Relaxed point defects in Li3TaO4 (P2/c)

Each is one defect in a periodic cell, named by the atoms that it adds and removes. Nearby atoms may have rearranged, and its site needn't be the most stable one. Unless it was free, the lattice is the bulk crystal's, which may come from another functional.

One O vacancy (Li36O47Ta12, charge +2), loosely relaxed in r2SCAN:
95
Lattice="6.0066 -5.9832 0.0025 6.0066 5.9832 0.0025 -2.9902 0 12.416" pbc="T T T"
O 2.351 -2.323 0.932
O 8.358 -2.322 0.937
Li 3.848 -0.759 0.898
Li 9.848 -0.735 0.896
O 5.186 -5.154 0.953
Ta 3.94 -3.717 1.014
Li 6.509 -0.751 1.034
O 5.186 0.818 1.019
Ta 3.956 2.249 1.037
Li 6.517 5.209 0.993
Li 6.747 -3.742 1.063
O 5.187 -2.308 1.082
O 2.321 0.818 1.13
O 8.348 0.834 1.15
Li 6.773 2.239 1.122
O 5.186 3.666 1.105
Li 5.273 -5.359 2.865
Li 8.318 -2.203 2.882
O 3.687 -3.829 3.004
Li 2.227 -2.283 3.026
O 3.593 2.153 3.021
Li 5.225 -2.049 3.075
O 0.786 -0.687 3.056
O 6.862 -0.706 3.08
Ta 2.239 0.519 3.055
Li 5.266 0.622 3.102
Ta 8.273 0.554 3.105
Li 5.284 3.99 3.099
O 6.781 -3.86 3.198
O 3.658 -0.694 3.205
O 9.735 -0.656 3.199
O 6.876 2.154 3.211
Li 3.635 -3.53 4.981
Ta 6.877 -3.452 5.104
O 5.302 -2.433 5.111
O 2.002 0.839 5.079
O 8.194 0.862 5.086
Li 3.849 2.179 5.097
O 5.344 3.682 5.118
Li 3.82 4.937 5.122
O 8.241 -2.196 5.229
Li 0.861 -0.879 5.239
Li 4.014 -0.791 5.192
O 5.329 0.832 5.227
Ta 6.592 2.26 5.179
O 2.163 -2.307 5.278
Li 6.693 -0.6 5.314
O 0.876 2.321 7.051
O 6.88 2.323 7.142
O 3.704 -0.838 7.182
Li 2.285 0.735 7.167
Li 4.975 0.755 7.24
Li 8.347 0.759 7.159
O 3.723 5.154 7.171
O 3.718 -3.689 7.272
Ta 2.468 -2.267 7.271
Li 5.291 -2.302 7.342
O 0.842 -0.83 7.337
O 3.677 2.304 7.269
Li 5.318 3.74 7.338
Li 4.973 -5.206 7.433
O 6.881 -0.887 7.36
Ta 2.485 3.751 7.403
O 2.178 -2.162 9.215
O 5.32 0.701 9.243
Li 3.749 -0.646 9.322
Ta 0.762 -0.546 9.325
Ta 6.731 -0.514 9.335
O -0.666 0.696 9.29
Li 3.77 1.967 9.346
Li 6.765 2.283 9.325
O 2.214 3.811 9.273
Li 3.733 -3.961 9.353
O 5.393 -2.167 9.42
O 2.185 0.691 9.365
O 8.193 0.678 9.364
Li 0.752 2.243 9.437
O 5.361 3.828 9.408
Li 3.776 5.381 9.414
O 3.83 -3.671 11.333
Li 2.25 -2.244 11.295
O 0.683 -0.847 11.279
O 6.68 -0.832 11.282
O 3.829 2.301 11.341
Li 2.257 3.74 11.33
Ta 5.066 -2.252 11.386
O 3.828 -0.828 11.428
Li 2.505 0.741 11.396
Li 8.504 0.752 11.389
Ta 5.069 3.72 11.371
O 3.827 5.15 11.431
Li -0.824 0.742 11.474
Li 5.166 0.748 11.509
O 0.668 2.315 11.502
O 6.663 2.319 11.476

One O vacancy (Li36O47Ta12, charge +1, atomic moments summing to 0.4 μB), loosely relaxed in r2SCAN:
95
Lattice="6.0066 -5.9832 0.0025 6.0066 5.9832 0.0025 -2.9902 0 12.416" pbc="T T T"
O 2.352 -2.322 0.934
O 8.362 -2.322 0.939
Li 3.84 -0.751 0.908
Li 9.848 -0.742 0.914
O 5.191 -5.154 0.971
Ta 3.944 -3.723 1.019
Li 6.513 -0.751 1.031
O 5.196 0.821 1.004
Ta 3.955 2.245 1.036
Li 6.525 5.218 1.01
Li 6.761 -3.753 1.075
O 5.188 -2.308 1.08
O 2.332 0.83 1.133
O 8.349 0.839 1.146
Li 6.774 2.243 1.123
O 5.189 3.67 1.095
Li 5.273 -5.357 2.949
O 3.671 -3.825 3.005
Li 2.227 -2.281 3.047
Li 8.295 -2.235 2.953
O 0.81 -0.687 3.05
O 3.62 2.156 3.008
Li 5.227 -2.021 3.074
O 6.85 -0.701 3.063
Ta 2.26 0.522 3.085
Li 5.274 0.634 3.104
Ta 8.263 0.551 3.107
Li 5.277 3.987 3.101
O 6.79 -3.849 3.19
O 3.683 -0.699 3.169
O 9.715 -0.672 3.186
O 6.867 2.159 3.211
Li 3.669 -3.592 5.017
Ta 6.709 -3.574 5.116
O 5.294 -2.353 5.103
O 2.144 0.845 5.061
O 8.19 0.847 5.082
Li 3.784 2.197 5.096
O 5.327 3.677 5.119
Li 3.818 4.972 5.144
Li 3.992 -0.756 5.19
O 5.328 0.831 5.226
Ta 6.58 2.261 5.177
O 2.159 -2.305 5.278
O 8.224 -2.3 5.281
Li 0.799 -0.798 5.257
Li 6.697 -0.653 5.309
O 0.876 2.34 7.119
O 6.874 2.324 7.14
O 3.704 -0.834 7.194
Li 2.298 0.744 7.154
Li 4.993 0.748 7.245
Li 8.366 0.743 7.153
O 3.71 5.144 7.183
O 3.711 -3.682 7.286
Ta 2.466 -2.263 7.263
O 0.849 -0.832 7.339
Li -0.969 0.787 7.315
O 3.695 2.297 7.312
Ta 2.467 3.716 7.345
Li 5.298 3.751 7.338
Li 5.291 -2.293 7.356
O 6.867 -0.856 7.359
O 2.173 -2.159 9.214
Li 3.749 -3.974 9.331
Li 3.757 -0.647 9.318
Ta 0.767 -0.537 9.316
Ta 6.751 -0.519 9.324
O -0.666 0.694 9.268
O 5.328 0.695 9.257
Li 3.776 1.972 9.338
Li 6.767 2.28 9.317
O 2.188 3.823 9.254
O 5.377 -2.16 9.419
O 2.191 0.692 9.376
O 8.196 0.687 9.373
Li 0.756 2.261 9.384
O 5.369 3.829 9.414
Li 3.771 5.365 9.351
O 3.833 -3.673 11.329
Li 2.251 -2.246 11.288
O 0.678 -0.843 11.278
O 6.681 -0.836 11.285
O 3.832 2.304 11.336
Li 2.252 3.741 11.308
Ta 5.068 -2.248 11.385
O 3.827 -0.825 11.431
Li 2.51 0.745 11.393
Li 8.509 0.748 11.387
Ta 5.069 3.721 11.38
O 3.829 5.151 11.427
Li -0.822 0.746 11.476
Li 5.18 0.748 11.495
O 0.663 2.32 11.492
O 6.669 2.32 11.479

One Ta vacancy (Li36O48Ta11, charge -5), loosely relaxed in r2SCAN:
95
Lattice="6.0066 -5.9832 0.0025 6.0066 5.9832 0.0025 -2.9902 0 12.416" pbc="T T T"
O 5.181 -5.171 0.889
O 2.346 -2.336 0.918
O 8.369 -2.299 0.906
Ta 3.961 -3.748 1.046
O 5.185 -2.318 1.029
Li 9.82 -0.765 0.992
O 2.394 0.867 1.044
O 5.227 0.851 0.973
Li 6.816 -3.778 1.097
Li 6.487 -0.775 1.066
Li 0.483 -0.736 1.067
Li 3.753 -0.732 1.077
O 8.342 0.869 1.14
Ta 3.913 2.22 1.07
O 5.179 3.674 1.071
Li 6.773 2.269 1.202
O 6.892 -3.876 2.983
O 3.687 -3.826 2.986
O 0.801 -0.703 3.028
O 6.835 -0.674 3.018
O 3.632 -0.629 3.013
O 3.677 2.188 3.004
O 9.673 -0.707 3.069
Li 5.194 0.533 3.144
Li 5.23 4.073 3.135
Li 2.342 -2.174 3.194
Ta 8.292 0.528 3.151
Ta 2.119 0.65 3.223
O 6.893 2.184 3.21
Li 8.07 -2.368 3.343
Li 5.351 -2.191 3.325
Li 5.368 -5.156 3.442
Li 4.338 -3.737 5.106
O 5.141 -2.092 5.147
Li 3.933 -0.71 5.064
O 2.362 0.683 5.071
O 8.128 0.821 5.069
Li 3.722 2.242 5.082
O 5.301 3.645 5.111
O 5.148 -5.373 5.237
Li 6.558 -0.936 5.226
O 5.307 0.866 5.214
Ta 6.564 2.266 5.177
O 2.102 -2.279 5.291
O 8.356 -2.175 5.257
Li 0.544 -0.563 5.301
Li 3.968 5.191 5.288
Li 5.436 -2.463 6.92
Li 8.492 0.683 7.048
Li -0.799 0.835 7.047
Li 2.171 0.829 6.968
O 6.876 2.341 7.146
Ta 2.342 3.617 7.109
Ta 2.506 -2.238 7.196
Li 4.946 0.705 7.202
O 3.715 -3.664 7.34
O 6.846 -0.813 7.334
O 3.62 -0.747 7.286
O 3.707 2.288 7.293
Li 5.17 3.792 7.314
O 3.654 5.1 7.323
O 0.825 -0.821 7.369
O 0.924 2.348 7.382
O 2.145 -2.162 9.205
Li 6.767 2.265 9.23
Li 3.728 5.274 9.224
Li 3.795 -4.007 9.283
Li 3.782 -0.647 9.28
Ta 6.808 -0.571 9.268
Ta 0.774 -0.535 9.303
O -0.669 0.675 9.325
O 5.339 0.678 9.257
Li 3.753 1.998 9.266
Li 0.797 2.328 9.301
O 2.146 3.892 9.298
O 5.35 -2.132 9.433
O 8.187 0.719 9.4
O 5.367 3.814 9.42
O 2.203 0.673 9.465
O 3.835 -3.665 11.31
Li 2.23 -2.255 11.288
O 0.674 -0.873 11.288
O 6.657 -0.813 11.295
O 3.835 2.304 11.31
Li 2.217 3.746 11.305
Ta 5.088 -2.236 11.375
O 3.82 -0.818 11.446
Li 5.234 0.747 11.448
Li 8.524 0.742 11.361
Li 2.544 0.757 11.415
Ta 5.076 3.727 11.38
O 3.833 5.157 11.445
Li -0.78 0.753 11.467
O 6.65 2.316 11.474
O 0.669 2.352 11.469

One Ta vacancy (Li36O48Ta11, charge -4, atomic moments summing to 0.8 μB), loosely relaxed in r2SCAN:
95
Lattice="6.0066 -5.9832 0.0025 6.0066 5.9832 0.0025 -2.9902 0 12.416" pbc="T T T"
O 5.177 -5.17 0.899
O 2.343 -2.336 0.921
O 8.374 -2.291 0.915
Ta 3.96 -3.736 1.035
O 5.191 -2.321 1.039
Li 9.835 -0.762 0.979
O 5.223 0.846 0.991
Li 6.816 -3.785 1.09
Li 6.493 -0.777 1.064
Li 0.486 -0.734 1.069
Li 3.76 -0.734 1.098
O 2.389 0.864 1.068
O 8.34 0.854 1.145
Ta 3.917 2.224 1.075
O 5.181 3.674 1.087
Li 6.764 2.27 1.19
O 6.875 -3.857 2.998
O 3.685 -3.825 2.982
O 0.781 -0.681 3.049
O 6.846 -0.7 3.043
O 3.613 -0.628 3.047
O 3.667 2.2 3.015
Li 2.329 -2.172 3.148
O 9.706 -0.669 3.125
Li 5.191 0.5 3.141
Ta 8.28 0.534 3.138
Li 5.239 4.062 3.128
Ta 2.112 0.668 3.222
O 6.891 2.177 3.211
Li 5.514 -2.373 3.279
Li 8.14 -2.366 3.312
Li 5.333 -5.157 3.366
Li 4.033 -3.727 5.096
O 5.175 -2.217 5.132
Li 3.861 -0.734 5.057
O 2.333 0.675 5.078
O 8.181 0.851 5.069
Li 3.699 2.232 5.09
O 5.334 3.676 5.119
O 5.17 -5.241 5.248
Li 6.606 -0.959 5.211
O 5.335 0.834 5.205
Ta 6.575 2.263 5.177
O 2.154 -2.311 5.288
O 8.336 -2.174 5.254
Li 9.907 -0.8 5.283
Li 0.586 -0.547 5.304
Li 5.387 -2.384 7.022
Li 2.204 0.823 6.994
Li 5.327 -4.942 7.105
Li 8.492 0.683 7.091
O 6.866 2.335 7.142
Ta 2.321 3.606 7.108
Ta 2.474 -2.247 7.22
O 3.671 -0.803 7.237
Li 4.97 0.706 7.204
O 3.709 -3.663 7.345
O 6.824 -0.826 7.326
O 3.688 2.275 7.273
Li 5.166 3.798 7.307
O 3.647 5.091 7.282
O 0.843 -0.815 7.356
O 0.891 2.344 7.364
O 2.148 -2.161 9.213
Li 3.735 5.278 9.194
Li 3.789 -4.006 9.297
Li 3.789 -0.648 9.282
Ta 6.801 -0.57 9.268
Ta 0.766 -0.527 9.299
O -0.667 0.688 9.303
O 5.339 0.679 9.252
Li 3.751 2.001 9.263
Li 0.8 2.328 9.306
Li 6.754 2.26 9.254
O 2.151 3.885 9.271
O 5.35 -2.137 9.434
O 2.208 0.67 9.443
O 8.188 0.714 9.382
O 5.365 3.823 9.415
O 3.839 -3.669 11.317
Li 2.238 -2.246 11.288
O 0.673 -0.862 11.279
O 6.666 -0.814 11.285
O 3.831 2.307 11.309
Li 2.222 3.743 11.296
Ta 5.091 -2.239 11.381
O 3.823 -0.82 11.445
Li 5.222 0.748 11.444
Li 8.521 0.735 11.359
Li 2.531 0.756 11.413
Ta 5.07 3.73 11.381
O 3.83 5.158 11.445
Li -0.783 0.75 11.484
O 0.674 2.345 11.479
O 6.653 2.319 11.472

One interstitial O atom (Li36O49Ta12, charge -2), loosely relaxed in r2SCAN:
97
Lattice="6.0066 -5.9832 0.0025 6.0066 5.9832 0.0025 -2.9902 0 12.416" pbc="T T T"
O 5.652 -4.8 0.531
Li 9.78 -0.953 0.748
O 2.348 -2.305 0.928
O 8.343 -2.334 0.883
Ta 4.044 -3.974 1.046
Li 3.867 -0.859 0.973
Li 0.368 -0.571 0.982
O 5.187 0.811 0.975
Ta 3.941 2.217 1.033
O 5.136 -2.329 1.146
Li 6.572 -0.678 1.073
O 2.379 0.822 1.148
O 8.161 0.936 1.082
O 5.16 3.66 1.072
Li 6.762 -3.509 1.249
Li 6.782 2.255 1.208
O 10.2 0.246 2.016
Li 2.216 -2.313 2.968
O 6.888 -0.66 3.026
O 3.638 2.151 3.001
O 3.589 -3.672 3.056
Li 5.099 -2.087 3.089
O 0.832 -0.685 3.052
Ta 8.502 0.449 3.082
Ta 2.282 0.523 3.107
Li 5.378 0.596 3.077
Li 5.09 4.093 3.128
Li 8.143 -2.283 3.216
O 3.712 -0.678 3.197
O 6.826 2.157 3.204
Li 5.435 -5.321 3.275
O 6.839 -3.854 3.259
O 9.424 -1.051 3.735
Li 3.694 -3.67 5.029
Li 3.771 2.316 5.036
O 2.182 0.817 5.089
O 8.212 0.912 5.083
Ta 6.615 2.212 5.11
Ta 6.567 -3.75 5.239
O 5.328 -2.334 5.153
Li 6.762 -0.752 5.153
Li 4.019 -0.736 5.196
O 5.341 0.811 5.23
O 5.374 3.658 5.199
O 5.35 -5.211 5.271
O 2.163 -2.287 5.294
Li 0.74 -0.802 5.283
O 8.108 -2.427 5.372
Li 4.154 5.209 5.352
Li 8.351 0.744 7.113
Ta 2.447 -2.284 7.246
O 3.704 -0.84 7.208
Li 2.351 0.707 7.172
Li 5.034 0.757 7.212
O 0.835 2.267 7.208
O 6.905 2.303 7.156
O 3.711 5.118 7.236
O 3.726 -3.679 7.289
Li 5.275 -2.227 7.326
O 6.875 -0.857 7.334
Li -0.942 0.738 7.265
O 3.704 2.274 7.333
Ta 2.461 3.692 7.284
Li 5.333 3.664 7.332
O 0.86 -0.851 7.353
Li 3.821 -4.023 9.213
O 2.174 -2.167 9.216
O -0.657 0.659 9.237
O 5.347 0.693 9.231
O 2.163 3.805 9.233
O 5.406 -2.129 9.35
Li 3.755 -0.651 9.293
Ta 0.766 -0.583 9.335
Ta 6.775 -0.527 9.284
O 8.229 0.679 9.305
Li 3.796 1.988 9.333
Li 0.77 2.234 9.306
Li 6.77 2.289 9.335
Li 3.81 5.272 9.323
O 2.201 0.662 9.378
O 5.4 3.81 9.416
O 3.896 -3.641 11.073
Li 2.632 -5.157 11.191
O 6.703 -0.848 11.243
Ta 5.083 -2.256 11.316
O 0.693 -0.855 11.294
O 3.809 2.315 11.292
Li 2.287 3.704 11.264
Li 2.239 -2.309 11.377
O 3.837 -0.835 11.401
Li 2.513 0.736 11.389
O 3.849 5.138 11.37
Li -0.855 0.738 11.52
Li 5.146 0.78 11.523
O 0.668 2.304 11.465
O 6.641 2.278 11.476
Ta 5.099 3.693 11.459

One interstitial O atom (Li36O49Ta12, charge -1, atomic moments summing to 0.9 μB), loosely relaxed in r2SCAN:
97
Lattice="6.0066 -5.9832 0.0025 6.0066 5.9832 0.0025 -2.9902 0 12.416" pbc="T T T"
Li 9.935 -0.756 0.736
O 5.326 -5.021 0.785
O 2.358 -2.28 0.908
O 8.367 -2.333 0.911
Li 3.846 -0.768 0.923
O 5.198 0.814 0.943
Ta 3.952 -3.765 1.021
Li 6.773 -3.735 1.04
Li 0.53 -0.714 1.018
Li 6.507 -0.703 1.018
Ta 3.971 2.246 1.013
O 5.229 3.643 1.02
O 5.169 -2.285 1.059
O 2.349 0.838 1.128
O 8.333 0.917 1.097
Li 6.818 2.228 1.179
O 10.129 -0.268 2.473
Li 8.063 -2.325 2.923
O 3.679 -3.75 2.99
O 0.879 -0.686 3.043
O 6.84 -0.656 2.955
O 3.691 2.144 2.974
Li 5.448 -5.206 3.121
Li 2.254 -2.291 3.058
Li 5.232 -2.011 3.077
Ta 8.422 0.424 3.122
Ta 2.308 0.538 3.1
Li 5.344 0.633 3.066
Li 5.098 4.138 3.113
O 6.862 -3.836 3.231
O 3.729 -0.684 3.161
O 6.909 2.113 3.194
O 9.183 -1.21 3.928
Li 3.738 -3.691 5.03
Li 3.743 2.411 4.978
O 5.331 -2.329 5.127
O 2.191 0.832 5.071
O 8.226 0.902 5.08
Ta 6.615 2.221 5.117
O 5.389 3.678 5.144
O 5.341 -5.192 5.241
Ta 6.576 -3.743 5.229
Li 0.743 -0.783 5.233
Li 4.029 -0.741 5.181
O 5.355 0.811 5.212
O 2.188 -2.298 5.271
Li 6.738 -0.781 5.256
O 8.076 -2.429 5.434
Li 4.181 5.247 5.385
Li 2.363 0.718 7.141
Li 8.369 0.744 7.123
O 6.901 2.312 7.133
Ta 2.459 -2.273 7.228
O 3.712 -0.837 7.195
Li 5.033 0.759 7.209
O 0.811 2.248 7.216
O 3.717 -3.677 7.305
Li 5.276 -2.247 7.346
O 0.861 -0.848 7.338
Li -0.925 0.808 7.278
O 3.711 2.277 7.346
Ta 2.456 3.677 7.314
Li 5.321 3.682 7.336
O 3.7 5.116 7.256
O 6.859 -0.857 7.357
O 2.178 -2.162 9.207
O 5.339 0.695 9.245
Li 3.772 -3.967 9.293
Li 3.769 -0.666 9.291
Ta 0.778 -0.55 9.307
Ta 6.768 -0.521 9.301
O -0.66 0.682 9.26
Li 3.792 1.953 9.326
Li 0.742 2.253 9.324
Li 6.782 2.289 9.324
O 2.134 3.806 9.257
Li 3.792 5.342 9.312
O 5.36 -2.141 9.396
O 2.212 0.671 9.368
O 8.21 0.692 9.354
O 5.386 3.831 9.398
Li 2.575 -5.195 11.314
O 3.852 -3.662 11.269
Li 2.238 -2.245 11.312
O 0.686 -0.834 11.268
O 6.683 -0.843 11.26
O 3.83 2.31 11.292
Li 2.267 3.7 11.261
Ta 5.079 -2.249 11.364
O 3.837 -0.821 11.417
Li 2.52 0.743 11.37
Ta 5.076 3.722 11.384
O 3.839 5.165 11.388
Li -0.793 0.744 11.457
Li 5.185 0.77 11.499
O 0.661 2.314 11.459
O 6.654 2.345 11.451

One interstitial Ta atom (Li36O48Ta13, charge +5), loosely relaxed in r2SCAN:
97
Lattice="6.0066 -5.9832 0.0025 6.0066 5.9832 0.0025 -2.9902 0 12.416" pbc="T T T"
O 5.22 -5.126 1.024
O 8.337 -2.283 1.003
O 2.386 -2.159 0.978
Ta 3.795 -0.677 1.046
O 5.082 0.794 1.012
Ta 3.871 -3.86 1.082
Li 6.752 -3.727 1.068
O 5.081 -2.167 1.119
Li 0.534 -0.762 1.116
Li 6.882 -0.695 1.097
Li 9.817 -0.711 1.053
O 2.361 0.752 1.129
Ta 3.86 2.465 1.11
O 8.345 0.896 1.164
Li 6.75 2.303 1.24
O 5.211 3.716 1.158
O 3.657 -3.773 3.02
O 3.665 -0.628 3.018
O 3.61 2.174 3.027
O 0.82 -0.628 3.109
O 6.839 -0.638 3.078
Li 5.219 -5.3 3.231
O 6.842 -3.785 3.238
Li 5.43 -2.072 3.183
O 9.685 -0.634 3.198
Li 5.298 0.734 3.241
Li 5.264 4.07 3.207
Li 2.213 -2.246 3.288
Li 8.276 -2.187 3.292
Ta 8.251 0.592 3.253
Ta 2.115 0.704 3.271
O 6.856 2.197 3.251
Li 3.74 -3.684 5.154
O 5.298 -2.25 5.162
Li 10.01 -0.691 5.24
O 2.174 0.844 5.153
O 5.294 0.878 5.242
O 8.17 0.878 5.152
Li 3.748 2.312 5.187
Ta 6.527 2.313 5.226
O 5.303 3.732 5.169
O 5.319 -5.104 5.265
Ta 6.518 -3.647 5.325
O 2.155 -2.274 5.322
O 8.138 -2.312 5.328
Li 0.643 -0.712 5.343
Li 4 -0.724 5.256
Li 6.66 -0.685 5.361
O 3.675 -0.796 7.25
Li 4.962 0.749 7.239
Li 2.359 0.784 7.19
Li 8.364 0.791 7.193
O 0.821 2.366 7.22
O 6.837 2.39 7.172
O 3.7 5.205 7.242
Li 5.008 -5.224 7.257
O 3.704 -3.63 7.333
Ta 2.46 -2.238 7.274
O 3.689 2.355 7.342
Ta 2.465 3.783 7.292
Li 5.226 3.865 7.253
Li 5.256 -2.142 7.37
O 0.831 -0.758 7.391
O 6.845 -0.784 7.38
Li 6.314 2.305 8.953
Li 4.101 -3.853 9.211
O 2.111 -2.127 9.283
Li 3.761 -0.582 9.305
Ta 0.776 -0.499 9.282
Ta 6.764 -0.494 9.312
O -0.658 0.716 9.342
O 5.302 0.715 9.292
Li 3.66 1.997 9.301
Li 0.804 2.303 9.312
O 2.14 3.864 9.252
Li 3.753 5.423 9.316
O 5.334 -2.133 9.432
O 2.184 0.719 9.438
O 8.192 0.72 9.448
O 5.341 3.894 9.455
Li 2.115 -3.69 10.346
O 3.763 -3.561 11.34
Ta 5.094 -2.196 11.349
O 6.687 -0.811 11.322
Li 2.206 3.723 11.257
Ta 5.006 3.703 11.332
Li -0.94 0.838 11.367
Li 5.169 0.758 11.425
Li 2.532 0.852 11.383
O 3.787 2.318 11.396
Li 2.372 -1.926 11.461
O 0.698 -0.771 11.459
O 3.863 -0.759 11.515
Li 8.403 0.367 11.526
O 6.637 2.385 11.547
O 3.829 5.151 11.489
O 0.621 2.368 11.564

One interstitial Ta atom (Li36O48Ta13, charge +4, atomic moments summing to 0.8 μB), loosely relaxed in r2SCAN:
97
Lattice="6.0066 -5.9832 0.0025 6.0066 5.9832 0.0025 -2.9902 0 12.416" pbc="T T T"
O 5.212 -5.138 1.021
O 8.341 -2.254 0.992
O 2.37 -2.163 0.982
O 5.053 0.805 1.029
Ta 3.899 -3.839 1.086
Li 6.762 -3.713 1.112
O 5.071 -2.202 1.125
Li 0.501 -0.757 1.1
Ta 3.717 -0.654 1.121
Li 6.831 -0.683 1.104
Li 9.8 -0.705 1.062
O 2.309 0.861 1.079
Ta 3.86 2.469 1.097
O 5.212 3.725 1.146
O 8.338 0.908 1.177
Li 6.762 2.313 1.245
O 3.658 -3.781 3.03
O 3.619 2.185 3.016
O 0.828 -0.655 3.085
O 3.76 -0.65 3.144
O 6.847 -0.64 3.082
Li 5.238 -5.305 3.228
O 6.839 -3.787 3.244
Li 5.4 -2.05 3.195
O 9.692 -0.638 3.196
Ta 8.262 0.589 3.242
Ta 2.155 0.653 3.196
Li 5.3 0.723 3.246
Li 5.27 4.052 3.2
Li 2.226 -2.266 3.315
Li 8.261 -2.205 3.281
O 6.854 2.198 3.257
O 2.164 0.855 5.129
O 8.173 0.879 5.148
Li 3.761 -3.688 5.165
O 5.32 -2.272 5.176
Li 3.997 -0.726 5.223
Li 10.013 -0.705 5.239
Li 3.73 2.283 5.16
Ta 6.53 2.307 5.232
O 5.31 3.73 5.17
O 5.317 -5.12 5.268
Ta 6.549 -3.687 5.278
O 2.155 -2.279 5.326
O 8.156 -2.299 5.322
Li 0.673 -0.702 5.332
Li 6.659 -0.707 5.348
O 5.301 0.874 5.253
O 3.677 -0.793 7.249
Li 2.344 0.781 7.163
Li 4.953 0.751 7.236
Li 8.37 0.789 7.183
O 0.843 2.359 7.204
O 6.841 2.384 7.177
O 3.7 5.202 7.243
O 3.702 -3.631 7.336
Ta 2.457 -2.23 7.279
Li 5.267 -2.163 7.327
Li -0.98 0.753 7.254
O 3.692 2.352 7.341
Ta 2.464 3.773 7.28
Li 5.234 3.872 7.264
O 0.836 -0.769 7.407
O 6.847 -0.784 7.373
Li 6.332 2.303 8.967
Li 4.111 -3.842 9.204
O 2.136 3.867 9.246
O 2.117 -2.132 9.282
Li 3.759 -0.582 9.308
Ta 0.78 -0.497 9.322
Ta 6.759 -0.496 9.305
O -0.656 0.722 9.333
O 5.299 0.716 9.282
Li 3.666 2.002 9.306
Li 0.802 2.307 9.302
Li 3.75 5.423 9.309
O 5.331 -2.124 9.428
O 2.186 0.723 9.448
O 8.182 0.728 9.45
O 5.33 3.884 9.445
Li 2.128 -3.678 10.367
Li 2.209 3.714 11.248
O 3.765 -3.553 11.339
O 6.684 -0.799 11.313
Ta 5.015 3.717 11.325
Ta 5.084 -2.185 11.353
O 0.674 -0.791 11.42
Li -0.939 0.841 11.387
Li 2.527 0.849 11.406
Li 5.175 0.773 11.438
O 3.791 2.323 11.396
Li 2.337 -1.896 11.534
O 3.856 -0.745 11.516
Li 8.373 0.35 11.525
O 0.631 2.394 11.546
O 6.626 2.371 11.548
O 3.818 5.152 11.479

O in place of one Li atom (Li35O49Ta12, charge +1), loosely relaxed in r2SCAN:
96
Lattice="6.0066 -5.9832 0.0025 6.0066 5.9832 0.0025 -2.9902 0 12.416" pbc="T T T"
O 5.199 -5.157 0.896
O 8.361 -2.358 0.887
O 2.331 -2.292 0.949
Li 3.8 -0.773 0.921
Li 9.828 -0.732 0.947
O 5.191 0.829 0.948
Ta 3.976 2.263 0.924
Li 0.455 -0.687 0.995
Li 6.452 -0.729 1.002
Ta 3.965 -3.768 1.059
Li 6.749 -3.781 1.104
O 5.185 -2.321 1.098
O 8.337 0.843 1.114
Li 6.789 2.288 1.138
O 5.187 3.69 1.084
O 2.352 0.848 1.154
Li 8.115 -2.176 2.841
O 3.584 -3.815 3.001
O 6.74 -0.634 3.018
O 3.753 2.16 2.993
Li 2.292 -2.326 3.092
Li 5.222 -1.961 3.067
O 9.455 -0.867 3.087
Ta 8.249 0.531 3.071
Ta 2.436 0.733 3.124
Li 5.329 0.711 3.064
Li 5.022 3.895 3.134
O 6.998 -3.716 3.189
O 3.625 -0.704 3.164
O 0.759 -0.531 3.241
O 6.821 2.186 3.204
O -0.49 0.146 3.651
Li 3.705 -3.67 4.991
O -0.462 0.676 5.042
Ta 6.743 -3.542 5.107
O 5.322 -2.335 5.08
O 8.189 0.836 5.054
O 2.266 0.916 5.075
O 5.314 3.658 5.145
Li 3.881 5.084 5.111
Li 3.992 -0.751 5.198
O 5.333 0.832 5.237
Li 3.825 2.232 5.218
Ta 6.583 2.259 5.162
O 2.164 -2.311 5.275
O 8.183 -2.252 5.292
Li 6.683 -0.655 5.282
Li 0.796 -0.838 5.389
Li 8.349 0.748 7.142
O 0.847 2.293 7.072
O 6.893 2.316 7.139
O 3.709 -0.848 7.191
Li 2.327 0.746 7.176
Li 5.009 0.741 7.239
O 3.709 5.152 7.196
O 3.732 -3.703 7.255
Ta 2.479 -2.286 7.261
Li 5.289 -2.281 7.343
O 0.862 -0.85 7.345
Li -0.981 0.728 7.313
O 3.689 2.31 7.306
Ta 2.467 3.744 7.325
O 6.856 -0.865 7.351
Li 5.302 3.721 7.351
O 2.183 -2.175 9.21
O 5.325 0.704 9.246
O 2.17 3.82 9.238
Li 3.757 -3.987 9.314
Ta 0.766 -0.552 9.321
Li 3.754 -0.641 9.291
Ta 6.742 -0.514 9.318
O -0.66 0.684 9.253
Li 3.78 1.995 9.331
Li 6.759 2.284 9.322
O 5.366 -2.156 9.392
O 2.197 0.682 9.356
O 8.195 0.684 9.357
Li 0.755 2.251 9.355
O 5.374 3.827 9.418
Li 3.781 5.352 9.361
O 3.835 -3.68 11.298
Li 2.223 -2.271 11.301
O 0.681 -0.837 11.281
O 6.666 -0.84 11.268
O 3.824 2.318 11.328
Li 2.274 3.784 11.269
Ta 5.041 -2.235 11.351
O 3.808 -0.824 11.413
Li -0.845 0.734 11.445
Li 2.531 0.743 11.356
Li 8.499 0.772 11.363
O 0.681 2.326 11.428
Ta 5.079 3.72 11.406
O 3.831 5.164 11.417
Li 5.191 0.768 11.498
O 6.658 2.333 11.496
